Relaxed surfaces of Nb5V2 (I4/mmm)

Miller indices refer to the conventional cell with roughly a = 3.2 Å, c = 22.6 Å. A slab's termination, or an adsorbate's site, needn't be the most stable one. Unless it was free, the lattice is the bulk crystal's, which may come from another functional.

A (103) slab (60 Nb and 24 V atoms), relaxed in r2SCAN:
84
Lattice="6.4886 0 0 3.0328 24.6123 0 0 0 23.7179" pbc="T T F"
Nb 3.052 24.557 7.64
Nb 6.297 24.557 7.64
V 1.637 5.258 8.305
V 4.882 5.258 8.305
Nb 3.247 10.241 8.318
Nb 6.491 10.241 8.318
Nb 4.738 22.49 8.3
Nb 7.982 22.49 8.3
V 3.191 17.61 8.36
V 6.435 17.61 8.36
Nb 4.82 15.536 8.747
Nb 8.064 15.536 8.747
Nb 3.259 3.15 8.815
Nb 6.504 3.15 8.815
Nb 1.635 8.045 9.034
Nb 4.879 8.045 9.034
Nb 3.17 20.338 9.171
Nb 6.414 20.338 9.171
Nb 3.214 13.416 9.382
Nb 6.459 13.416 9.382
Nb 1.666 0.883 9.556
Nb 4.91 0.883 9.556
V 3.273 5.825 10.075
V 6.517 5.825 10.075
V 4.803 18.178 10.137
V 8.047 18.178 10.137
Nb 1.62 11.084 10.208
Nb 4.864 11.084 10.208
Nb 3.112 23.318 10.436
Nb 6.356 23.318 10.436
V 1.666 3.874 10.845
V 4.911 3.874 10.845
V 3.193 16.192 10.834
V 6.437 16.192 10.834
Nb 3.261 8.873 11.078
Nb 6.506 8.873 11.078
Nb 4.771 21.129 11.312
Nb 8.015 21.129 11.312
Nb 4.833 14.132 11.553
Nb 8.077 14.132 11.553
Nb 3.31 1.801 11.663
Nb 6.554 1.801 11.663
Nb 1.663 6.658 12.055
Nb 4.907 6.658 12.055
Nb 3.172 18.939 12.165
Nb 6.417 18.939 12.165
Nb 3.234 11.942 12.405
Nb 6.479 11.942 12.405
Nb 4.744 24.198 12.64
Nb 7.988 24.198 12.64
V 3.306 4.585 12.873
V 6.55 4.585 12.873
V 4.812 16.879 12.884
V 8.056 16.879 12.884
Nb 1.649 9.754 13.281
Nb 4.893 9.754 13.281
Nb 3.141 21.987 13.51
Nb 6.385 21.987 13.51
V 1.699 2.634 13.642
V 4.944 2.634 13.642
V 3.202 14.893 13.581
V 6.447 14.893 13.581
Nb 3.307 7.576 14.161
Nb 6.551 7.576 14.161
Nb 4.791 19.655 14.336
Nb 8.035 19.655 14.336
Nb 1.591 12.734 14.547
Nb 4.835 12.734 14.547
Nb 0.093 0.414 14.684
Nb 3.337 0.414 14.684
Nb 1.713 5.309 14.903
Nb 4.957 5.309 14.903
Nb 3.185 17.535 14.971
Nb 6.429 17.535 14.971
V 3.335 3.201 15.413
V 6.579 3.201 15.413
Nb 3.268 10.581 15.418
Nb 6.512 10.581 15.418
V 4.814 15.462 15.358
V 8.059 15.462 15.358
Nb 4.758 22.83 15.4
Nb 8.003 22.83 15.4
Nb 1.708 8.515 16.078
Nb 4.953 8.515 16.078

A (103) slab with O added as an adsorbate (60 Nb, 1 O and 24 V atoms), relaxed in r2SCAN with the first 42 atoms held:
85
Lattice="6.4886 0 0 3.0328 24.6123 0 0 0 23.7179" pbc="T T F"
Nb 3.052 24.557 6.39
Nb 6.297 24.557 6.39
V 1.637 5.258 7.055
V 4.882 5.258 7.055
Nb 3.247 10.241 7.068
Nb 6.491 10.241 7.068
V 3.191 17.61 7.11
V 6.435 17.61 7.11
Nb 4.738 22.49 7.05
Nb 7.982 22.49 7.05
Nb 4.82 15.536 7.497
Nb 8.064 15.536 7.497
Nb 3.259 3.15 7.565
Nb 6.504 3.15 7.565
Nb 1.635 8.045 7.784
Nb 4.879 8.045 7.784
Nb 3.17 20.338 7.921
Nb 6.414 20.338 7.921
Nb 3.214 13.416 8.132
Nb 6.459 13.416 8.132
Nb 1.666 0.883 8.306
Nb 4.91 0.883 8.306
V 3.273 5.825 8.825
V 6.517 5.825 8.825
V 4.803 18.178 8.887
V 8.047 18.178 8.887
Nb 1.62 11.084 8.958
Nb 4.864 11.084 8.958
Nb 3.112 23.318 9.186
Nb 6.356 23.318 9.186
V 1.666 3.874 9.595
V 4.911 3.874 9.595
V 3.193 16.192 9.584
V 6.437 16.192 9.584
Nb 3.261 8.873 9.828
Nb 6.506 8.873 9.828
Nb 4.771 21.129 10.062
Nb 8.015 21.129 10.062
Nb 4.833 14.132 10.303
Nb 8.077 14.132 10.303
Nb 3.31 1.801 10.413
Nb 6.554 1.801 10.413
Nb 1.668 6.663 10.8
Nb 4.906 6.663 10.8
Nb 3.175 18.934 10.909
Nb 6.419 18.932 10.898
Nb 3.235 11.947 11.153
Nb 6.479 11.945 11.153
Nb 4.742 24.208 11.41
Nb 7.99 24.209 11.41
V 3.308 4.6 11.604
V 6.552 4.594 11.611
V 4.811 16.882 11.637
V 8.059 16.881 11.637
Nb 1.649 9.764 12.031
Nb 4.891 9.764 12.032
Nb 3.14 21.943 12.19
Nb 6.385 21.956 12.216
V 3.204 14.895 12.336
V 6.447 14.9 12.339
V 1.695 2.661 12.381
V 4.958 2.663 12.38
Nb 3.306 7.593 12.911
Nb 6.55 7.592 12.912
Nb 4.793 19.684 13.069
Nb 8.038 19.684 13.071
Nb 1.592 12.747 13.3
Nb 4.837 12.748 13.3
Nb 0.099 0.41 13.374
Nb 3.342 0.574 13.49
Nb 1.7 5.354 13.658
Nb 4.975 5.356 13.658
Nb 3.186 17.534 13.711
Nb 6.431 17.547 13.71
V 3.34 3.288 14.137
V 4.814 15.469 14.111
V 8.058 15.468 14.112
V 6.585 3.242 14.158
Nb 3.267 10.6 14.17
Nb 6.512 10.6 14.171
Nb 4.794 22.811 14.188
Nb 7.97 22.817 14.186
Nb 1.701 8.54 14.832
Nb 4.947 8.54 14.832
O 6.379 23.696 15.036

A (103) slab with O added as an adsorbate (60 Nb, 1 O and 24 V atoms, net moment 0.1 μB), relaxed in r2SCAN with the first 42 atoms held:
85
Lattice="6.4886 0 0 3.0328 24.6123 0 0 0 23.7179" pbc="T T F"
Nb 3.052 24.557 6.39
Nb 6.297 24.557 6.39
V 1.637 5.258 7.055
V 4.882 5.258 7.055
Nb 3.247 10.241 7.068
Nb 6.491 10.241 7.068
V 3.191 17.61 7.11
V 6.435 17.61 7.11
Nb 4.738 22.49 7.05
Nb 7.982 22.49 7.05
Nb 4.82 15.536 7.497
Nb 8.064 15.536 7.497
Nb 3.259 3.15 7.565
Nb 6.504 3.15 7.565
Nb 1.635 8.045 7.784
Nb 4.879 8.045 7.784
Nb 3.17 20.338 7.921
Nb 6.414 20.338 7.921
Nb 3.214 13.416 8.132
Nb 6.459 13.416 8.132
Nb 1.666 0.883 8.306
Nb 4.91 0.883 8.306
V 3.273 5.825 8.825
V 6.517 5.825 8.825
V 4.803 18.178 8.887
V 8.047 18.178 8.887
Nb 1.62 11.084 8.958
Nb 4.864 11.084 8.958
Nb 3.112 23.318 9.186
Nb 6.356 23.318 9.186
V 1.666 3.874 9.595
V 4.911 3.874 9.595
V 3.193 16.192 9.584
V 6.437 16.192 9.584
Nb 3.261 8.873 9.828
Nb 6.506 8.873 9.828
Nb 4.771 21.129 10.062
Nb 8.015 21.129 10.062
Nb 4.833 14.132 10.303
Nb 8.077 14.132 10.303
Nb 3.31 1.801 10.413
Nb 6.554 1.801 10.413
Nb 1.66 6.67 10.794
Nb 4.904 6.652 10.801
Nb 3.173 18.939 10.915
Nb 6.42 18.938 10.915
Nb 3.233 11.946 11.152
Nb 6.479 11.946 11.152
Nb 4.74 24.195 11.37
Nb 7.984 24.206 11.396
V 3.314 4.598 11.612
V 6.541 4.598 11.611
V 4.813 16.883 11.64
V 8.057 16.883 11.636
Nb 1.643 9.766 12.028
Nb 4.888 9.768 12.033
V 1.7 2.677 12.301
V 3.205 14.897 12.333
V 6.448 14.897 12.334
Nb 3.123 21.983 12.253
Nb 6.394 21.985 12.253
V 4.94 2.648 12.456
Nb 3.303 7.598 12.904
Nb 6.538 7.598 12.905
Nb 4.791 19.659 13.074
Nb 8.036 19.651 13.086
Nb 1.59 12.749 13.3
Nb 4.835 12.748 13.3
Nb 0.156 0.436 13.432
Nb 3.262 0.435 13.437
Nb 4.947 5.337 13.683
Nb 1.706 5.403 13.653
Nb 3.187 17.532 13.718
Nb 6.432 17.533 13.718
V 4.817 15.456 14.112
V 8.062 15.466 14.109
Nb 4.752 22.729 14.124
O 1.712 1.864 14.236
V 3.223 3.252 14.158
V 6.688 3.251 14.16
Nb 3.26 10.605 14.171
Nb 6.504 10.605 14.171
Nb 7.995 22.851 14.155
Nb 1.691 8.539 14.826
Nb 4.935 8.542 14.83
